Relaxed point defects in GaAl3As4 (P-43m)

Each is one defect in a periodic cell, named by the atoms that it adds and removes. Nearby atoms may have rearranged, and its site needn't be the most stable one. Unless it was free, the lattice is the bulk crystal's, which may come from another functional.

One interstitial Ga atom (Al18As24Ga7, charge +1), relaxed in r2SCAN:
49
Lattice="-5.6759 -5.6759 5.6759 -5.6759 5.6759 5.6759 -5.6759 0 -11.3517" pbc="T T T"
As -7.117 1.44 -7.09
Al -8.612 -2.744 -5.729
Ga -5.692 0.058 -5.664
Al -8.551 2.839 -5.679
As -9.991 -4.265 -4.265
As -7.101 -1.361 -4.251
As -9.958 1.44 -4.241
Al -11.399 -2.841 -2.86
Al -2.837 0.037 -2.819
Al -8.516 0.052 -2.84
Al -5.675 2.839 -2.805
Al -11.375 2.85 -2.835
Al -5.627 -2.747 -2.739
As -9.848 -1.514 -1.507
As -7.092 -4.271 -1.357
As -4.231 -1.347 -1.355
As -12.788 1.414 -1.439
As -7.115 1.441 -1.397
As -9.998 4.219 -1.352
Ga -11.222 -0.128 -0.128
Al -8.498 -2.845 0.041
Ga -5.691 0.045 0.037
Ga -0.048 -0.016 -0.012
Al -8.512 2.853 0.028
As -9.939 -4.237 1.437
As -12.784 -1.444 1.429
As -7.106 -1.395 1.433
As -1.448 -1.406 1.45
Ga -12.744 1.377 1.387
As -9.913 1.419 1.445
As -4.271 1.462 1.437
As -7.118 4.27 1.452
Al -5.7 -2.819 2.844
Al -2.859 0.038 2.835
Al -14.292 -0.053 2.939
Al -8.516 -0.01 2.881
Al -5.7 2.852 2.856
As -4.321 -1.345 4.228
As -7.107 -4.226 4.271
As -9.939 -1.417 4.277
As -7.132 1.455 4.269
As -4.285 4.259 4.269
Al -8.525 -2.822 5.691
Ga -11.339 -0.021 5.72
Ga -5.721 0.044 5.688
Al -8.531 2.856 5.71
As -7.118 -1.393 7.103
As -9.948 1.44 7.121
Al -8.559 -0.01 8.521

One interstitial Al atom (Al19As24Ga6, charge +3), relaxed in r2SCAN:
49
Lattice="-5.6759 -5.6759 5.6759 -5.6759 5.6759 5.6759 -5.6759 0 -11.3517" pbc="T T T"
As -7.127 1.39 -7.106
Al -8.507 -2.844 -5.809
Ga -5.574 0.075 -5.791
Al -8.526 2.822 -5.693
As -9.925 -4.275 -4.274
As -7.074 -1.436 -4.272
As -9.94 1.409 -4.294
As -12.77 4.235 -4.254
As -4.252 1.39 -4.239
Al -8.51 -2.86 -2.855
Al -11.468 -2.843 -2.859
Al -8.497 0.106 -2.855
Al -11.335 2.822 -2.878
Al -2.812 -0.02 -2.842
Al -5.662 2.819 -2.832
As -12.75 1.396 -1.473
As -9.925 -1.43 -1.428
As -4.215 -1.421 -1.412
As -7.058 1.41 -1.412
As -9.923 4.198 -1.422
Ga -5.642 -0.015 -0.005
Al -8.47 2.822 -0.009
Al -8.49 -2.845 0.105
Ga -11.429 0.086 0.077
As -12.745 -1.475 1.39
As -7.058 -1.414 1.422
As -9.872 1.392 1.4
As -4.247 1.41 1.405
As -7.09 4.237 1.421
Al -5.664 -2.859 2.821
Al -14.172 -0.123 2.822
Al -8.473 -0.016 2.843
Al -2.85 -0.017 2.8
Al -11.212 2.829 2.831
Al -5.663 2.804 2.822
As -7.093 -4.249 4.234
As -9.901 -1.444 4.22
As -4.263 -1.42 4.219
As -12.749 1.404 4.243
As -7.077 1.409 4.244
Ga -5.779 5.546 5.542
Ga -5.675 -0.018 5.644
Al -8.514 -2.866 5.669
Al -8.486 2.811 5.654
Ga -11.218 -0.129 5.77
As -7.108 -1.417 7.054
As -9.908 1.427 7.087
Al -8.514 -0.02 8.486
As -9.906 -1.444 9.899

One interstitial Al atom (Al19As24Ga6, charge +2, atomic moments summing to 0.5 μB), relaxed in r2SCAN:
49
Lattice="-5.6759 -5.6759 5.6759 -5.6759 5.6759 5.6759 -5.6759 0 -11.3517" pbc="T T T"
As -7.112 1.399 -7.118
Al -8.518 -2.837 -5.788
Ga -5.583 0.075 -5.77
Al -8.514 2.822 -5.699
As -9.948 -4.303 -4.298
As -7.055 -1.404 -4.296
As -9.936 1.42 -4.291
Al -8.501 -2.864 -2.856
Al -11.44 -2.841 -2.867
Al -8.499 0.095 -2.855
Al -11.346 2.825 -2.869
Al -2.816 -0.022 -2.849
Al -5.654 2.825 -2.838
As -12.763 1.41 -1.455
As -9.941 -1.404 -1.413
As -4.221 -1.416 -1.409
As -7.064 1.419 -1.415
As -9.925 4.204 -1.427
Ga -5.645 -0.009 -0.007
Al -8.484 2.822 -0.005
Al -8.48 -2.837 0.08
Ga -11.413 0.075 0.062
As -9.911 -4.263 1.425
As -12.748 -1.469 1.396
As -7.055 -1.413 1.424
As -9.889 1.399 1.412
As -4.241 1.406 1.402
As -7.091 4.226 1.425
Al -5.665 -2.87 2.822
Al -14.176 -0.114 2.823
Al -8.482 -0.018 2.842
Al -2.842 -0.019 2.802
Al -11.237 2.835 2.836
Al -5.663 2.801 2.821
As -7.089 -4.274 4.23
As -9.891 -1.455 4.23
As -4.268 -1.416 4.217
As -7.082 1.407 4.244
As -4.231 4.22 4.217
As -12.726 1.373 4.265
Ga -5.673 -0.01 5.647
Ga -5.75 5.552 5.566
Al -8.498 -2.874 5.663
Ga -11.245 -0.121 5.747
Al -8.502 2.802 5.66
As -7.1 -1.414 7.053
As -9.912 1.402 7.093
As -7.106 4.223 7.089
Al -8.508 -0.022 8.494

As in place of one Al atom (Al35As49Ga12, charge +2), relaxed in r2SCAN:
96
Lattice="5.6759 11.3517 5.6759 5.6759 5.6759 -11.3517 -5.6759 11.3517 -5.6759" pbc="T T T"
Al 2.858 17.007 -14.127
As 1.42 15.582 -12.77
As 4.24 24.114 -12.773
Ga -0.009 11.355 -11.345
Al 2.853 14.183 -11.335
Ga 0.067 17.008 -11.326
Al 2.867 19.81 -11.323
As 4.237 9.958 -9.961
As 1.429 12.767 -9.928
As -1.416 15.62 -9.947
As 4.258 15.614 -9.929
As 1.427 18.452 -9.904
As 4.249 21.292 -9.94
As 5.676 8.529 -8.513
Al -2.845 11.357 -8.513
Al 2.816 11.373 -8.456
Al 0.004 14.194 -8.505
Al 5.679 14.209 -8.511
Al 2.851 17.02 -8.495
Al 0.009 19.875 -8.491
Al 5.677 19.863 -8.513
Al 2.835 22.696 -8.51
Al 5.674 25.517 -8.515
As 4.25 7.086 -7.092
As 1.395 9.939 -7.092
As 7.111 9.952 -7.072
As -1.442 12.783 -7.087
As 4.248 12.802 -7.096
As 1.418 15.611 -7.094
As 7.096 15.617 -7.095
As 4.253 18.463 -7.097
As 1.425 21.293 -7.087
As 7.101 21.298 -7.087
As 4.248 24.124 -7.098
Al 2.842 2.841 -5.682
Ga -0.004 5.691 -5.684
Al -2.845 8.516 -5.671
Al 2.822 8.576 -5.659
Ga -0.007 11.376 -5.658
Al 2.83 14.209 -5.66
Al 8.498 14.179 -5.69
Al -2.821 14.251 -5.69
Ga 0.016 17.048 -5.679
Ga 5.659 17.026 -5.685
Ga 11.282 17.006 -5.705
Al 8.484 19.813 -5.703
Al 2.835 19.869 -5.669
Ga 5.614 11.383 -5.647
As 1.433 7.11 -4.271
As -1.437 9.949 -4.257
As -4.255 12.759 -4.264
As 7.101 12.764 -4.262
As -1.397 15.613 -4.258
As 9.927 15.584 -4.26
As 7.075 18.456 -4.255
As 4.247 21.293 -4.254
As 4.254 9.936 -4.231
As 1.426 12.781 -4.247
As 4.258 15.616 -4.25
As 1.422 18.463 -4.243
Al 8.491 17.007 -2.899
Al 2.854 5.693 -2.849
Al 0.005 8.524 -2.838
Al 2.838 11.369 -2.82
Al 0.019 14.199 -2.83
Al 5.684 14.198 -2.844
Al 2.836 17.032 -2.837
Al -0.01 19.868 -2.834
Al 5.654 19.872 -2.837
As 1.425 4.262 -1.448
As -1.422 7.096 -1.421
As 4.255 7.105 -1.423
As 1.421 9.937 -1.423
As -1.403 12.777 -1.422
As 4.264 12.792 -1.423
As 1.428 15.616 -1.415
As 7.11 15.628 -1.418
As 4.244 18.459 -1.421
As 1.416 21.297 -1.408
Ga 0.064 5.709 -0.029
Al 2.853 8.533 -0.009
Ga 0.015 11.349 0.011
Ga 5.677 11.363 -0.001
Al 2.843 14.193 0
Ga 0.004 17.026 -0.004
As 1.428 7.126 1.419
As 4.263 9.939 1.419
As 1.423 12.783 1.422
As 7.105 12.781 1.417
As 4.258 15.62 1.411
As 1.424 18.446 1.419
Al 2.861 5.695 2.781
Al 2.828 11.343 2.82
Al 5.677 14.196 2.812
Al 2.843 17.024 2.833
As 4.248 12.782 4.225

As in place of one Ga atom (Al36As49Ga11, charge +2), relaxed in r2SCAN:
96
Lattice="5.6759 11.3517 5.6759 5.6759 5.6759 -11.3517 -5.6759 11.3517 -5.6759" pbc="T T T"
Al 0.063 14.163 -14.162
As 1.422 15.607 -12.751
Al -2.822 14.207 -11.357
Al 2.805 8.546 -11.296
Ga 0.006 11.365 -11.34
Al 2.849 14.185 -11.337
Ga 0.002 17.034 -11.333
Al 2.832 19.86 -11.342
As 4.255 9.951 -9.932
As 1.424 12.782 -9.923
As -1.419 15.611 -9.928
As 4.252 15.616 -9.929
As 1.421 18.451 -9.922
As 4.258 21.279 -9.935
Al 2.808 5.735 -8.484
Al -0.006 8.531 -8.498
Al 5.623 8.544 -8.485
Al -2.809 11.411 -8.543
Al 2.833 11.361 -8.503
Al 0.011 14.205 -8.513
Al 5.662 14.185 -8.522
Al 2.835 17.027 -8.507
Al 5.667 19.862 -8.507
Al 2.844 22.697 -8.522
As 4.253 7.103 -7.082
As 1.425 9.935 -7.096
As 7.102 9.922 -7.101
As -1.406 12.779 -7.099
As 4.25 12.781 -7.099
As 1.421 15.615 -7.087
As 7.073 15.612 -7.097
As 4.241 18.46 -7.094
As 9.9 18.476 -7.124
As 1.421 21.295 -7.101
As 7.094 21.28 -7.1
As 4.249 24.137 -7.115
Ga 0.011 5.69 -5.669
Al 2.838 8.53 -5.665
Ga 0.02 11.358 -5.674
Ga 5.675 11.359 -5.684
Al -2.808 14.221 -5.73
Al 2.839 14.195 -5.674
Al 8.488 14.165 -5.736
Ga -0.007 17.035 -5.677
Ga 5.654 17.037 -5.676
Al 2.824 19.872 -5.678
Al -2.809 8.486 -5.611
As 1.43 7.105 -4.252
As -1.398 9.932 -4.254
As 4.266 9.94 -4.256
As 1.431 12.775 -4.255
As 7.114 12.786 -4.252
As 4.25 15.619 -4.255
As 4.242 21.283 -4.252
As -4.234 12.789 -4.236
As -1.424 15.599 -4.25
As 9.916 15.596 -4.239
As 1.423 18.462 -4.237
As 7.075 18.459 -4.25
Al 0.053 2.869 -2.869
Al 5.673 14.197 -2.851
Al -0.059 19.843 -2.863
Al -2.821 5.666 -2.821
Al 2.849 5.685 -2.842
Al 0.015 8.509 -2.828
Al 5.678 8.519 -2.837
Al -2.804 11.291 -2.804
Al 2.845 11.351 -2.841
Al 0.01 14.184 -2.843
Al 2.829 17.021 -2.831
As 1.42 4.275 -1.423
As -1.422 7.107 -1.423
As 4.254 7.106 -1.426
As 1.424 9.94 -1.425
As -1.429 12.788 -1.429
As 4.258 12.784 -1.434
As 1.417 15.603 -1.418
As 7.1 15.607 -1.433
As -1.43 18.429 -1.431
As 4.237 18.462 -1.428
As 1.44 21.271 -1.433
Ga 0.001 5.695 0.001
Al 2.83 8.509 -0.014
Ga -0.002 11.342 -0.002
Ga 5.675 11.361 -0.021
Al 2.844 14.186 -0.009
Ga -0.002 17.014 -0.001
As 1.421 7.107 1.421
As 4.255 9.935 1.397
As 1.426 12.789 1.426
As 7.102 12.784 1.4
As 4.253 15.604 1.418
As 1.428 18.426 1.429
Al 2.822 5.664 2.822
Al 2.803 11.292 2.803
As 5.672 11.355 5.673

Ga in place of one As atom (Al36As47Ga13, charge -2), relaxed in r2SCAN:
96
Lattice="5.6759 11.3517 5.6759 5.6759 5.6759 -11.3517 -5.6759 11.3517 -5.6759" pbc="T T T"
Al -0.002 14.211 -14.188
As 1.439 15.589 -12.759
Al 2.87 8.515 -11.352
Ga 0.005 17.033 -11.38
Al 2.843 19.871 -11.381
Ga 0.022 11.368 -11.342
Al -2.829 14.193 -11.34
Al 2.842 14.187 -11.349
As 4.241 9.947 -9.908
As 1.444 12.787 -9.924
As -1.405 15.619 -9.935
As 4.271 15.61 -9.935
As 1.433 18.459 -9.938
As 4.259 21.286 -9.934
Al 2.865 5.667 -8.509
Al 0.016 8.517 -8.51
Al 5.707 8.479 -8.538
Al -2.829 11.343 -8.492
Al 2.833 11.353 -8.514
Al 0.011 14.187 -8.53
Al 5.682 14.189 -8.508
Al 2.851 17.03 -8.522
Al 0.008 19.871 -8.518
Al 5.697 19.877 -8.517
Al 2.848 22.709 -8.511
As 4.228 7.122 -7.08
As 1.42 9.942 -7.084
As 7.07 9.955 -7.076
As -1.402 12.798 -7.127
As 4.252 12.78 -7.09
As 1.431 15.613 -7.111
As 7.111 15.603 -7.095
As 4.268 18.461 -7.105
As 1.43 21.289 -7.093
As 7.108 21.291 -7.09
As 4.261 24.129 -7.093
Ga 0.013 5.692 -5.659
Al -2.834 8.534 -5.682
Al 2.825 8.511 -5.667
Ga -0.028 11.357 -5.674
Ga 5.686 11.361 -5.654
Al 2.838 14.196 -5.673
Ga 0.024 17.037 -5.669
Ga 5.694 17.032 -5.674
Al 2.861 19.876 -5.672
Ga -5.569 11.447 -5.575
Al -2.862 14.154 -5.648
Al 8.526 14.191 -5.649
As 1.418 12.782 -4.25
As -1.398 15.628 -4.286
As 4.263 15.612 -4.25
As 9.932 15.607 -4.268
As 1.447 18.462 -4.262
As 4.274 21.293 -4.257
As 1.431 7.112 -4.236
As -1.406 9.913 -4.242
As 4.245 9.936 -4.247
Ga -4.212 12.824 -4.214
As 7.094 12.787 -4.234
As 7.113 18.453 -4.249
Al -2.88 11.374 -2.882
Al 0.002 2.84 -2.811
Al -2.83 5.685 -2.835
Al 2.839 5.676 -2.846
Al 0.003 8.511 -2.839
Al 2.832 11.355 -2.83
Al -0.025 14.194 -2.839
Al 5.686 14.202 -2.819
Al -2.832 16.998 -2.837
Al 2.845 17.033 -2.833
Al 0.031 19.867 -2.832
As 1.445 4.272 -1.437
As -1.41 7.099 -1.413
As 4.266 7.103 -1.43
As 1.422 9.932 -1.412
As -1.42 12.755 -1.426
As 4.252 12.785 -1.415
As 1.422 15.609 -1.424
As 7.101 15.619 -1.405
As -1.429 18.457 -1.434
As 4.263 18.453 -1.42
As 1.412 21.282 -1.426
Ga 0.006 5.649 0.005
Al 2.848 8.513 0.002
Ga 0.006 11.386 -0.001
Ga 5.681 11.357 0.014
Al 2.841 14.202 0.013
Ga 0.001 17.041 -0.003
As 1.431 7.096 1.426
As 4.26 9.927 1.43
As 1.441 12.773 1.433
As 7.106 12.778 1.432
As 4.266 15.615 1.426
As 1.427 18.458 1.423
Al 2.859 11.371 2.855
As 4.262 12.762 4.257
